Relaxed structures from a DFT study of the etch step (*O)3SiBr + HCl(g) → (*O)2SiBrCl + *OH (HCl breaking the Si-O back bond) on α-cristobalite SiO2(101) with 4.9 single silanols per nm²

They can include metastable forms, forms that only their symmetry keeps from distorting, and reference structures, such as a clean host or a free molecule. Many lattices were held, and may come from another functional. Learned potentials proposed many of the starting structures, and made any amorphous part.

A slab (1 Br, 1 Cl, 16 H, 63 O and 32 Si atoms), relaxed in r2SCAN+rVV10 with the first 40 atoms held:
113
Lattice="12.8567 0 0 -2.0524 12.6918 0 0 0 25" pbc="T T F"
H 7.08 2.814 6
H 3.353 5.987 6
H -0.375 9.16 6
H 8.755 12.333 6
H 1.73 0.184 6.474
H 10.859 3.357 6.474
H 7.132 6.53 6.474
H 3.405 9.703 6.474
O 5.86 1.102 7.332
O 2.133 4.275 7.332
O 11.262 7.448 7.332
O 7.535 10.621 7.332
Si 6.589 2.542 7.355
Si 2.862 5.715 7.355
Si -0.866 8.888 7.355
Si 8.264 12.061 7.355
Si 2.254 0.295 7.843
O 9.267 0.518 7.774
Si 11.383 3.467 7.843
O 5.539 3.691 7.774
Si 7.656 6.64 7.843
O 1.812 6.864 7.774
Si 3.929 9.813 7.843
O 10.941 10.037 7.774
O 0 2.816 7.898
O 9.129 5.989 7.898
O 5.402 9.162 7.898
O 1.675 12.335 7.898
Si 5.232 0.017 8.345
O 2.383 1.84 8.29
Si 1.505 3.19 8.345
O 11.512 5.013 8.29
Si 10.634 6.363 8.345
O 7.785 8.186 8.29
Si 6.907 9.536 8.345
O 4.058 11.358 8.29
O 7.806 2.577 8.414
O 4.078 5.75 8.414
O 0.351 8.923 8.414
O 9.481 12.096 8.414
Si 9.109 1.72 8.849
Si 5.377 4.893 8.848
Si 10.778 11.238 8.847
O 10.409 2.678 8.865
O 6.68 5.848 8.868
Si 1.648 8.065 8.853
O 2.953 9.02 8.867
O -0.771 12.19 8.867
O 5.25 0.626 9.845
O 1.552 3.847 9.814
O 10.651 7.011 9.822
O 6.93 10.162 9.832
O 8.946 1.135 10.347
O 5.183 4.302 10.342
O 1.437 7.49 10.347
O 10.549 10.662 10.335
O 0.18 2.119 11.214
Si 4.642 0.387 11.32
Si 0.91 3.562 11.26
O 9.235 5.351 11.262
Si 10.021 6.767 11.287
O 5.485 8.535 11.311
Si 6.319 9.922 11.302
O 1.825 11.656 11.347
O -0.143 4.728 11.618
O 3.633 1.595 11.681
O 9.011 7.968 11.656
O 5.317 11.149 11.652
Si -1.743 10.835 11.841
Si 9.49 1.369 11.857
Si 5.721 4.514 11.851
Si 1.96 7.637 11.873
O -0.282 10.157 11.947
O 3.439 7.011 12.017
O 10.954 0.735 12.078
O 7.183 3.869 12.062
O 9.602 2.934 12.215
O 5.835 6.072 12.24
O -1.572 12.394 12.237
Si 12.506 1.081 12.349
O 2.081 9.19 12.323
O 5.842 0.432 12.415
O 2.087 3.605 12.37
Si 8.718 4.28 12.367
O 11.213 6.764 12.377
Si 4.962 7.424 12.374
O 7.49 9.934 12.407
Si 1.223 10.561 12.376
O 8.448 0.61 12.839
Si 3.396 2.759 12.783
Si -0.357 5.865 12.756
O 0.942 6.831 12.837
Si 8.824 9.1 12.81
O 10.098 10.093 12.845
Si 5.136 12.308 12.76
O 4.704 3.728 12.852
O -0.145 1.769 13.812
O 1.313 11.251 13.842
O 8.817 4.893 13.86
O 5.183 7.943 13.893
H 4.967 8.858 14.117
H 0.738 1.69 14.199
O 3.04 2.156 14.246
H 9.694 5.064 14.225
O -0.709 5.163 14.179
H -0.395 4.262 14.32
O 8.689 8.47 14.289
H 5.84 3.105 14.451
H 7.913 7.93 14.473
H 1.225 10.694 14.62
Br 4.918 11.346 14.74
H 3.743 1.732 14.752
Cl 6.166 2.313 15.416

A slab (1 Br, 1 Cl, 16 H, 63 O and 32 Si atoms), relaxed in r2SCAN+rVV10 with the first 40 atoms held:
113
Lattice="12.8567 0 0 -2.0524 12.6918 0 0 0 25" pbc="T T F"
H 7.08 2.814 6
H 3.353 5.987 6
H -0.375 9.16 6
H 8.755 12.333 6
H 1.73 0.184 6.474
H 10.859 3.357 6.474
H 7.132 6.53 6.474
H 3.405 9.703 6.474
O 5.86 1.102 7.332
O 2.133 4.275 7.332
O 11.262 7.448 7.332
O 7.535 10.621 7.332
Si 6.589 2.542 7.355
Si 2.862 5.715 7.355
Si -0.866 8.888 7.355
Si 8.264 12.061 7.355
Si 2.254 0.295 7.843
O 9.267 0.518 7.774
Si 11.383 3.467 7.843
O 5.539 3.691 7.774
Si 7.656 6.64 7.843
O 1.812 6.864 7.774
Si 3.929 9.813 7.843
O 10.941 10.037 7.774
O 0 2.816 7.898
O 9.129 5.989 7.898
O 5.402 9.162 7.898
O 1.675 12.335 7.898
Si 5.232 0.017 8.345
O 2.383 1.84 8.29
Si 1.505 3.19 8.345
O 11.512 5.013 8.29
Si 10.634 6.363 8.345
O 7.785 8.186 8.29
Si 6.907 9.536 8.345
O 4.058 11.358 8.29
O 7.806 2.577 8.414
O 4.078 5.75 8.414
O 0.351 8.923 8.414
O 9.481 12.096 8.414
Si 5.379 4.894 8.848
Si 10.777 11.237 8.848
Si 9.107 1.719 8.859
O 10.412 2.671 8.866
O 6.681 5.85 8.865
Si 1.65 8.066 8.856
O 2.953 9.023 8.867
O -0.771 12.187 8.869
O 5.25 0.667 9.814
O 1.554 3.814 9.83
O 10.753 6.976 9.823
O 6.821 10.201 9.831
O 5.199 4.307 10.342
O 10.53 10.655 10.332
O 8.928 1.174 10.378
O 1.463 7.501 10.357
O 9.286 5.235 11.139
O 0.203 2.046 11.229
Si 10.098 6.633 11.247
Si 4.654 0.51 11.298
Si 0.907 3.505 11.27
O 5.644 8.48 11.4
Si 6.457 9.877 11.373
O 3.47 1.6 11.532
O 2.06 11.702 11.515
O -0.161 4.663 11.612
O 9.059 7.793 11.599
O -0.147 10.254 11.741
Si -1.67 10.774 11.806
Si 9.49 1.377 11.888
Si 5.705 4.48 11.869
Si 1.991 7.637 11.883
O 7.187 3.83 12.05
O 3.483 7.038 12.019
O 10.941 0.708 12.07
H 6.435 1.559 12.208
O 7.818 9.883 12.218
O 5.605 11.033 12.152
O 9.629 2.933 12.285
Si 8.727 4.267 12.314
O 5.845 6.023 12.3
O -1.625 12.311 12.303
O 5.811 0.845 12.374
Si 12.497 1.024 12.366
O 2.049 3.6 12.417
O 11.226 6.648 12.403
Si 5.001 7.402 12.432
O 2.093 9.178 12.37
Si 1.296 10.582 12.391
Si 3.358 2.702 12.726
Si 8.998 8.935 12.739
O 4.67 3.653 12.797
Si -0.307 5.794 12.765
O 0.974 6.784 12.814
O 10.344 9.833 12.819
O 8.425 0.723 12.92
Si 5.9 11.961 13.456
O -0.158 1.726 13.823
O 8.873 5.033 13.75
O 5.03 7.968 13.947
O 1.166 11.193 13.893
H 0.733 1.649 14.195
O 3.04 1.983 14.151
H 9.74 4.948 14.172
O -0.617 5.099 14.2
H 8.701 7.276 14.174
O 8.64 8.241 14.161
H -0.288 4.202 14.338
H 3.586 1.232 14.41
H 5.88 8.165 14.355
H 1.065 10.577 14.622
Cl 4.298 11.923 14.698
Br 7.515 11.348 14.852

A slab (1 Br, 1 Cl, 16 H, 63 O and 32 Si atoms), relaxed in r2SCAN+rVV10 with the first 40 atoms held:
113
Lattice="12.8567 0 0 -2.0524 12.6918 0 0 0 25" pbc="T T F"
H 7.08 2.814 6
H 3.353 5.987 6
H -0.375 9.16 6
H 8.755 12.333 6
H 1.73 0.184 6.474
H 10.859 3.357 6.474
H 7.132 6.53 6.474
H 3.405 9.703 6.474
O 5.86 1.102 7.332
O 2.133 4.275 7.332
O 11.262 7.448 7.332
O 7.535 10.621 7.332
Si 6.589 2.542 7.355
Si 2.862 5.715 7.355
Si -0.866 8.888 7.355
Si 8.264 12.061 7.355
Si 2.254 0.295 7.843
O 9.267 0.518 7.774
Si 11.383 3.467 7.843
O 5.539 3.691 7.774
Si 7.656 6.64 7.843
O 1.812 6.864 7.774
Si 3.929 9.813 7.843
O 10.941 10.037 7.774
O 0 2.816 7.898
O 9.129 5.989 7.898
O 5.402 9.162 7.898
O 1.675 12.335 7.898
Si 5.232 0.017 8.345
O 2.383 1.84 8.29
Si 1.505 3.19 8.345
O 11.512 5.013 8.29
Si 10.634 6.363 8.345
O 7.785 8.186 8.29
Si 6.907 9.536 8.345
O 4.058 11.358 8.29
O 7.806 2.577 8.414
O 4.078 5.75 8.414
O 0.351 8.923 8.414
O 9.481 12.096 8.414
Si 9.109 1.723 8.85
O 10.41 2.677 8.865
Si 5.377 4.893 8.858
O 6.681 5.848 8.865
Si 1.643 8.063 8.85
O 2.954 9.013 8.869
Si 10.781 11.238 8.85
O -0.772 12.192 8.867
O 5.267 0.639 9.834
O 1.545 3.838 9.819
O 10.694 7.015 9.813
O 6.904 10.12 9.859
O 1.367 7.489 10.331
O 10.569 10.671 10.347
O 8.938 1.166 10.358
O 5.195 4.324 10.361
O 0.147 2.113 11.208
O 9.214 5.334 11.176
Si 10.019 6.739 11.241
Si 4.622 0.356 11.283
Si 0.893 3.551 11.26
Si 6.299 9.885 11.341
O 1.833 11.608 11.255
O 5.489 8.491 11.386
O 3.58 1.538 11.634
O -0.161 4.72 11.612
O 9.001 7.945 11.572
O 5.323 11.13 11.702
Si 1.919 7.621 11.846
Si 9.451 1.398 11.878
Si 5.675 4.506 11.9
O 3.384 6.961 11.904
Si -1.754 10.85 11.866
O -0.283 10.216 12.023
O 10.912 0.764 12.118
O 7.165 3.916 12.113
O 9.567 2.961 12.267
Si 8.704 4.324 12.343
O 5.766 6.058 12.337
O 2.072 9.172 12.286
O -1.63 12.405 12.282
O 5.793 0.402 12.406
Si 12.467 1.106 12.367
O 2.061 3.576 12.378
O 11.166 6.733 12.378
Si 4.856 7.396 12.414
O 7.489 9.894 12.443
Si 1.254 10.561 12.359
Si 8.829 9.045 12.745
O 8.394 0.639 12.839
Si 3.363 2.692 12.755
O 4.653 3.662 12.832
Si -0.384 5.853 12.751
O 0.901 6.831 12.828
O 10.079 10.059 12.835
Si 5.101 12.309 12.781
O -0.165 1.819 13.815
O 8.925 5.076 13.779
O 1.39 11.248 13.83
O 4.698 7.988 13.896
H 8.758 7.276 14.116
H 0.738 1.771 14.167
O 2.987 1.998 14.18
H 9.815 4.991 14.155
O -0.759 5.141 14.166
O 8.669 8.242 14.165
H -0.406 4.257 14.324
H 2.179 11.021 14.338
H 3.38 1.139 14.373
H 5.381 8.029 14.581
Br 4.843 11.46 14.794
H 7.611 8.442 15.48
Cl 6.667 8.36 16.395

A slab (1 Br, 1 Cl, 16 H, 63 O and 32 Si atoms), relaxed in r2SCAN+rVV10 with the first 40 atoms held:
113
Lattice="12.8567 0 0 -2.0524 12.6918 0 0 0 25" pbc="T T F"
H 7.08 2.814 6
H 3.353 5.987 6
H -0.375 9.16 6
H 8.755 12.333 6
H 1.73 0.184 6.474
H 10.859 3.357 6.474
H 7.132 6.53 6.474
H 3.405 9.703 6.474
O 5.86 1.102 7.332
O 2.133 4.275 7.332
O 11.262 7.448 7.332
O 7.535 10.621 7.332
Si 6.589 2.542 7.355
Si 2.862 5.715 7.355
Si -0.866 8.888 7.355
Si 8.264 12.061 7.355
Si 2.254 0.295 7.843
O 9.267 0.518 7.774
Si 11.383 3.467 7.843
O 5.539 3.691 7.774
Si 7.656 6.64 7.843
O 1.812 6.864 7.774
Si 3.929 9.813 7.843
O 10.941 10.037 7.774
O 0 2.816 7.898
O 9.129 5.989 7.898
O 5.402 9.162 7.898
O 1.675 12.335 7.898
Si 5.232 0.017 8.345
O 2.383 1.84 8.29
Si 1.505 3.19 8.345
O 11.512 5.013 8.29
Si 10.634 6.363 8.345
O 7.785 8.186 8.29
Si 6.907 9.536 8.345
O 4.058 11.358 8.29
O 7.806 2.577 8.414
O 4.078 5.75 8.414
O 0.351 8.923 8.414
O 9.481 12.096 8.414
Si 1.645 8.064 8.848
Si 9.108 1.724 8.851
O 10.41 2.677 8.866
Si 5.373 4.892 8.853
O 6.682 5.842 8.867
O 2.955 9.014 8.867
Si 10.781 11.239 8.85
O -0.771 12.192 8.866
O 5.28 0.643 9.832
O 1.543 3.841 9.818
O 10.704 6.978 9.831
O 6.914 10.118 9.861
O 5.145 4.314 10.345
O 1.378 7.492 10.328
O 10.574 10.676 10.35
O 8.931 1.177 10.362
O 0.153 2.109 11.201
O 9.224 5.328 11.241
O 1.848 11.591 11.224
Si 4.635 0.338 11.274
Si 0.902 3.546 11.263
Si 10.064 6.714 11.28
Si 6.325 9.849 11.343
O 5.547 8.437 11.365
O 3.585 1.506 11.636
O -0.148 4.71 11.636
O 9.059 7.937 11.6
O 5.322 11.07 11.72
Si 1.947 7.626 11.836
Si 9.445 1.379 11.885
Si 5.659 4.459 11.872
O 3.413 6.963 11.877
Si -1.737 10.857 11.865
O 7.143 3.827 11.996
O -0.268 10.217 12.013
O 10.915 0.759 12.098
O 9.531 2.933 12.331
Si 8.651 4.288 12.336
O 5.777 6.001 12.337
O 2.102 9.177 12.278
Si 1.272 10.557 12.341
O -1.618 12.412 12.284
O 5.807 0.365 12.399
Si 12.467 1.107 12.359
O 2.079 3.553 12.371
O 11.203 6.692 12.422
Si 4.891 7.358 12.395
O 7.515 9.872 12.445
O 8.406 0.584 12.838
Si 3.366 2.658 12.758
O 4.664 3.619 12.835
Si -0.322 5.836 12.796
O 0.935 6.852 12.823
Si 8.864 9.044 12.759
O 10.101 10.073 12.844
Si 5.106 12.263 12.783
O -0.199 1.828 13.808
O 8.771 5.089 13.757
O 1.408 11.264 13.805
O 4.756 7.972 13.872
H 0.701 1.821 14.168
O 2.992 1.958 14.18
O -0.489 5.145 14.246
H 8.923 7.305 14.152
O 8.711 8.251 14.186
H 3.325 1.065 14.329
H -0.544 4.183 14.271
H 2.19 11.03 14.321
H 8.643 4.604 14.577
H 5.413 7.905 14.58
Br 4.838 11.438 14.808
H 7.637 8.299 15.479
Cl 6.721 8.065 16.401

A slab (1 Br, 1 Cl, 16 H, 63 O and 32 Si atoms), relaxed in r2SCAN+rVV10 with the first 40 atoms held:
113
Lattice="12.8567 0 0 -2.0524 12.6918 0 0 0 25" pbc="T T F"
H 7.08 2.814 6
H 3.353 5.987 6
H -0.375 9.16 6
H 8.755 12.333 6
H 1.73 0.184 6.474
H 10.859 3.357 6.474
H 7.132 6.53 6.474
H 3.405 9.703 6.474
O 5.86 1.102 7.332
O 2.133 4.275 7.332
O 11.262 7.448 7.332
O 7.535 10.621 7.332
Si 6.589 2.542 7.355
Si 2.862 5.715 7.355
Si -0.866 8.888 7.355
Si 8.264 12.061 7.355
Si 2.254 0.295 7.843
O 9.267 0.518 7.774
Si 11.383 3.467 7.843
O 5.539 3.691 7.774
Si 7.656 6.64 7.843
O 1.812 6.864 7.774
Si 3.929 9.813 7.843
O 10.941 10.037 7.774
O 0 2.816 7.898
O 9.129 5.989 7.898
O 5.402 9.162 7.898
O 1.675 12.335 7.898
Si 5.232 0.017 8.345
O 2.383 1.84 8.29
Si 1.505 3.19 8.345
O 11.512 5.013 8.29
Si 10.634 6.363 8.345
O 7.785 8.186 8.29
Si 6.907 9.536 8.345
O 4.058 11.358 8.29
O 7.806 2.577 8.414
O 4.078 5.75 8.414
O 0.351 8.923 8.414
O 9.481 12.096 8.414
Si 9.111 1.721 8.849
Si 10.777 11.239 8.844
O 10.409 2.679 8.865
Si 5.377 4.891 8.854
O 6.679 5.848 8.866
Si 1.649 8.063 8.852
O 2.951 9.023 8.868
O -0.769 12.187 8.868
O 1.548 3.874 9.797
O 10.654 7.018 9.82
O 6.938 10.163 9.83
O 5.223 0.601 9.861
O 8.963 1.135 10.348
O 5.186 4.299 10.346
O 1.446 7.48 10.344
O 10.542 10.667 10.333
O 0.226 2.123 11.202
Si 0.918 3.586 11.245
O 9.233 5.369 11.26
Si 10.023 6.78 11.286
O 5.48 8.552 11.316
Si 6.324 9.932 11.298
Si 4.661 0.414 11.363
O 1.857 11.678 11.49
O -0.161 4.728 11.604
O 5.334 11.176 11.631
O 3.648 1.61 11.734
O 9.02 7.987 11.657
Si 9.523 1.387 11.85
Si -1.747 10.845 11.834
Si 5.728 4.51 11.862
Si 1.972 7.619 11.868
O -0.288 10.15 11.932
O 7.194 3.863 12.039
O 3.454 7.007 12.022
O 10.991 0.76 12.073
O 9.624 2.954 12.196
O 5.862 6.08 12.216
O -1.549 12.399 12.233
Si 12.544 1.1 12.345
O 2.108 3.67 12.329
O 2.083 9.177 12.311
O 5.888 0.47 12.428
Si 8.72 4.287 12.356
O 11.218 6.775 12.376
Si 4.98 7.42 12.371
O 7.493 9.948 12.405
Si 1.206 10.526 12.403
Si -0.359 5.863 12.749
Si 5.178 12.327 12.749
O 8.493 0.622 12.84
Si 3.393 2.814 12.799
O 0.948 6.819 12.83
Si 8.826 9.115 12.812
O 4.701 3.759 12.864
O 10.1 10.111 12.851
O -0.095 1.789 13.803
O 8.821 4.892 13.853
O 5.212 7.931 13.893
O 1.189 11.075 13.954
H 0.816 1.808 14.138
H 4.964 8.834 14.127
O 2.916 2.255 14.242
H 9.701 5.071 14.208
O -0.711 5.161 14.17
H -0.396 4.261 14.315
O 8.691 8.49 14.292
H 7.902 7.973 14.487
H 0.645 10.555 14.556
Br 4.98 11.35 14.721
H 3.492 1.766 14.849
H 1.906 12.153 15.233
Cl 4.128 0.214 16.287

A slab (1 Br, 1 Cl, 16 H, 63 O and 32 Si atoms), relaxed in r2SCAN+rVV10 with the first 40 atoms held:
113
Lattice="12.8567 0 0 -2.0524 12.6918 0 0 0 25" pbc="T T F"
H 7.08 2.814 6
H 3.353 5.987 6
H -0.375 9.16 6
H 8.755 12.333 6
H 1.73 0.184 6.474
H 10.859 3.357 6.474
H 7.132 6.53 6.474
H 3.405 9.703 6.474
O 5.86 1.102 7.332
O 2.133 4.275 7.332
O 11.262 7.448 7.332
O 7.535 10.621 7.332
Si 6.589 2.542 7.355
Si 2.862 5.715 7.355
Si -0.866 8.888 7.355
Si 8.264 12.061 7.355
Si 2.254 0.295 7.843
O 9.267 0.518 7.774
Si 11.383 3.467 7.843
O 5.539 3.691 7.774
Si 7.656 6.64 7.843
O 1.812 6.864 7.774
Si 3.929 9.813 7.843
O 10.941 10.037 7.774
O 0 2.816 7.898
O 9.129 5.989 7.898
O 5.402 9.162 7.898
O 1.675 12.335 7.898
Si 5.232 0.017 8.345
O 2.383 1.84 8.29
Si 1.505 3.19 8.345
O 11.512 5.013 8.29
Si 10.634 6.363 8.345
O 7.785 8.186 8.29
Si 6.907 9.536 8.345
O 4.058 11.358 8.29
O 7.806 2.577 8.414
O 4.078 5.75 8.414
O 0.351 8.923 8.414
O 9.481 12.096 8.414
Si 9.106 1.72 8.845
Si 5.377 4.894 8.844
O 10.407 2.677 8.866
O 6.682 5.847 8.867
Si 1.65 8.065 8.857
O 2.954 9.02 8.866
Si 10.777 11.239 8.85
O -0.771 12.189 8.867
O 5.271 0.631 9.839
O 1.563 3.814 9.834
O 10.646 6.988 9.832
O 6.926 10.175 9.827
O 8.915 1.124 10.333
O 5.169 4.302 10.329
O 10.543 10.681 10.346
O 1.453 7.504 10.36
O 0.138 2.104 11.211
Si 4.649 0.368 11.301
Si 0.913 3.525 11.279
O 9.256 5.352 11.348
Si 10.044 6.767 11.312
O 5.519 8.516 11.294
Si 6.323 9.919 11.297
O 1.838 11.634 11.31
O -0.113 4.716 11.634
O 3.617 1.56 11.652
O 9.035 7.97 11.667
O 5.299 11.123 11.667
Si 9.469 1.333 11.839
Si 5.712 4.499 11.838
Si 1.977 7.652 11.889
O -0.274 10.169 11.93
Si -1.739 10.833 11.851
O 10.929 0.678 12.022
O 7.172 3.829 11.996
O 3.462 7.034 12.034
O 9.6 2.898 12.206
O 5.859 6.056 12.229
Si 12.462 1.061 12.335
O -1.577 12.392 12.281
O 5.826 0.412 12.419
O 2.058 3.493 12.426
Si 8.692 4.226 12.357
O 11.251 6.769 12.383
Si 4.997 7.414 12.368
O 2.08 9.2 12.352
O 7.504 9.951 12.39
Si 1.226 10.571 12.381
O 8.435 0.585 12.832
Si 3.431 2.714 12.775
O 4.673 3.742 12.816
Si -0.326 5.859 12.768
O 0.975 6.818 12.845
Si 8.822 9.106 12.813
Si 5.118 12.287 12.772
O 10.109 10.082 12.859
O -0.264 1.772 13.799
O 8.69 4.736 13.909
O 5.261 7.942 13.881
O 1.299 11.174 13.881
H 1.171 12.117 14.027
H 4.92 8.808 14.14
O 3.264 2.001 14.234
O -0.681 5.153 14.187
H 0.515 1.556 14.323
H -0.397 4.238 14.3
H 9.53 5.001 14.305
O 8.631 8.465 14.282
H 7.754 8.119 14.484
Br 4.887 11.364 14.762
H 3.981 2.165 14.856
H 7.472 3.568 14.908
Cl 6.779 2.608 15.441

A slab (1 Br, 1 Cl, 16 H, 63 O and 32 Si atoms), relaxed in r2SCAN+rVV10 with the first 40 atoms held:
113
Lattice="12.8567 0 0 -2.0524 12.6918 0 0 0 25" pbc="T T F"
H 7.08 2.814 6
H 3.353 5.987 6
H -0.375 9.16 6
H 8.755 12.333 6
H 1.73 0.184 6.474
H 10.859 3.357 6.474
H 7.132 6.53 6.474
H 3.405 9.703 6.474
O 5.86 1.102 7.332
O 2.133 4.275 7.332
O 11.262 7.448 7.332
O 7.535 10.621 7.332
Si 6.589 2.542 7.355
Si 2.862 5.715 7.355
Si -0.866 8.888 7.355
Si 8.264 12.061 7.355
Si 2.254 0.295 7.843
O 9.267 0.518 7.774
Si 11.383 3.467 7.843
O 5.539 3.691 7.774
Si 7.656 6.64 7.843
O 1.812 6.864 7.774
Si 3.929 9.813 7.843
O 10.941 10.037 7.774
O 0 2.816 7.898
O 9.129 5.989 7.898
O 5.402 9.162 7.898
O 1.675 12.335 7.898
Si 5.232 0.017 8.345
O 2.383 1.84 8.29
Si 1.505 3.19 8.345
O 11.512 5.013 8.29
Si 10.634 6.363 8.345
O 7.785 8.186 8.29
Si 6.907 9.536 8.345
O 4.058 11.358 8.29
O 7.806 2.577 8.414
O 4.078 5.75 8.414
O 0.351 8.923 8.414
O 9.481 12.096 8.414
Si 5.38 4.894 8.847
Si 9.105 1.72 8.851
O 10.408 2.671 8.869
O 6.679 5.85 8.862
Si 1.65 8.064 8.855
O 2.952 9.023 8.862
Si 10.78 11.237 8.853
O -0.772 12.192 8.864
O 1.516 3.852 9.813
O 10.645 7.039 9.81
O 6.971 10.151 9.824
O 5.259 0.622 9.854
O 5.205 4.293 10.331
O 1.461 7.484 10.349
O 10.572 10.671 10.348
O 8.895 1.125 10.354
H 5.414 12.01 10.742
O -0.001 2.248 11.228
Si 0.807 3.651 11.243
O 9.078 5.508 11.231
Si 9.936 6.881 11.247
Si 6.219 10.029 11.249
Si 4.559 0.512 11.311
O 5.194 11.285 11.341
O 5.389 8.649 11.355
O 1.742 11.79 11.412
O 3.535 1.748 11.54
O -0.198 4.88 11.54
O 8.968 8.131 11.558
Si 9.393 1.481 11.867
Si 5.66 4.591 11.858
Si 1.917 7.723 11.888
Si 11.044 10.93 11.878
O 9.548 3.07 12.072
O 5.789 6.171 12.133
O -0.348 10.308 12.115
O 10.828 0.825 12.172
O 7.12 3.964 12.161
O 3.378 7.102 12.159
O 2.028 9.296 12.225
O -1.691 12.509 12.196
Si 8.664 4.4 12.341
Si 12.39 1.188 12.37
O 1.95 3.668 12.388
O 11.093 6.85 12.381
Si 4.92 7.508 12.414
O 7.368 10.09 12.387
Si 1.192 10.659 12.443
O 5.692 0.689 12.457
Si 3.31 2.857 12.715
Si -0.44 5.979 12.711
Si 8.69 9.223 12.731
O 4.57 3.866 12.805
O 0.836 6.964 12.829
O 9.971 10.208 12.85
O 8.317 0.846 12.891
Si 6.876 0.547 13.521
O -0.204 1.847 13.835
O 8.942 4.989 13.829
O 5.118 8.017 13.936
O 1.318 11.192 13.968
H 9.866 4.979 14.123
O -0.81 5.225 14.11
O 8.327 8.474 14.129
H 0.693 1.758 14.186
O 3.002 2.162 14.152
H 6.022 8.206 14.223
H -0.369 4.39 14.304
H 8.788 7.657 14.346
H 2.163 11.057 14.409
Cl 4.778 11.418 14.432
H 3.746 1.826 14.665
Br 6.494 2.023 15.121

A slab (1 Br, 1 Cl, 16 H, 63 O and 32 Si atoms), relaxed in r2SCAN+rVV10 with the first 40 atoms held:
113
Lattice="12.8567 0 0 -2.0524 12.6918 0 0 0 25" pbc="T T F"
H 7.08 2.814 6
H 3.353 5.987 6
H -0.375 9.16 6
H 8.755 12.333 6
H 1.73 0.184 6.474
H 10.859 3.357 6.474
H 7.132 6.53 6.474
H 3.405 9.703 6.474
O 5.86 1.102 7.332
O 2.133 4.275 7.332
O 11.262 7.448 7.332
O 7.535 10.621 7.332
Si 6.589 2.542 7.355
Si 2.862 5.715 7.355
Si -0.866 8.888 7.355
Si 8.264 12.061 7.355
Si 2.254 0.295 7.843
O 9.267 0.518 7.774
Si 11.383 3.467 7.843
O 5.539 3.691 7.774
Si 7.656 6.64 7.843
O 1.812 6.864 7.774
Si 3.929 9.813 7.843
O 10.941 10.037 7.774
O 0 2.816 7.898
O 9.129 5.989 7.898
O 5.402 9.162 7.898
O 1.675 12.335 7.898
Si 5.232 0.017 8.345
O 2.383 1.84 8.29
Si 1.505 3.19 8.345
O 11.512 5.013 8.29
Si 10.634 6.363 8.345
O 7.785 8.186 8.29
Si 6.907 9.536 8.345
O 4.058 11.358 8.29
O 7.806 2.577 8.414
O 4.078 5.75 8.414
O 0.351 8.923 8.414
O 9.481 12.096 8.414
Si 5.38 4.894 8.847
Si 9.106 1.72 8.851
O 10.408 2.672 8.869
O 6.679 5.85 8.862
Si 1.651 8.065 8.855
O 2.952 9.024 8.863
Si 10.779 11.237 8.853
O -0.772 12.192 8.864
O 1.516 3.853 9.813
O 10.647 7.039 9.81
O 6.97 10.15 9.824
O 5.261 0.622 9.854
O 5.204 4.291 10.331
O 10.57 10.673 10.349
O 8.894 1.127 10.354
O 1.463 7.487 10.351
H 5.413 12.007 10.735
O 0.004 2.243 11.226
Si 0.807 3.65 11.242
O 9.076 5.505 11.226
Si 9.935 6.878 11.245
Si 4.561 0.51 11.31
Si 6.219 10.028 11.25
O 5.196 11.286 11.341
O 5.386 8.649 11.357
O 1.744 11.787 11.407
O 3.536 1.744 11.542
O -0.202 4.875 11.54
O 8.966 8.128 11.554
Si 9.393 1.481 11.867
Si 5.658 4.589 11.858
Si 1.915 7.723 11.892
Si 11.043 10.929 11.879
O 9.546 3.07 12.077
O 5.785 6.169 12.132
O -0.349 10.308 12.114
O 10.829 0.827 12.171
O 7.118 3.964 12.163
O 3.376 7.104 12.167
O 2.024 9.295 12.237
O -1.693 12.507 12.203
Si 8.662 4.401 12.341
Si 12.39 1.188 12.37
O 1.951 3.671 12.385
O 11.09 6.846 12.381
Si 4.92 7.508 12.417
O 7.368 10.087 12.387
Si 1.19 10.662 12.443
O 5.693 0.685 12.458
Si 3.307 2.854 12.715
Si -0.443 5.975 12.711
Si 8.69 9.218 12.729
O 4.569 3.86 12.806
O 0.833 6.96 12.828
O 9.97 10.203 12.849
O 8.318 0.843 12.892
Si 6.878 0.541 13.521
O -0.204 1.852 13.833
O 8.941 4.998 13.826
O 5.126 8.014 13.938
O 1.317 11.208 13.964
O 2.986 2.161 14.149
H 9.865 4.985 14.12
O -0.814 5.222 14.11
O 8.329 8.464 14.125
H 0.696 1.767 14.181
H 6.032 8.201 14.22
H -0.378 4.382 14.299
H 8.773 7.632 14.324
H 2.151 11.046 14.418
Cl 4.783 11.41 14.427
H 3.713 1.763 14.641
Br 6.496 2.012 15.125
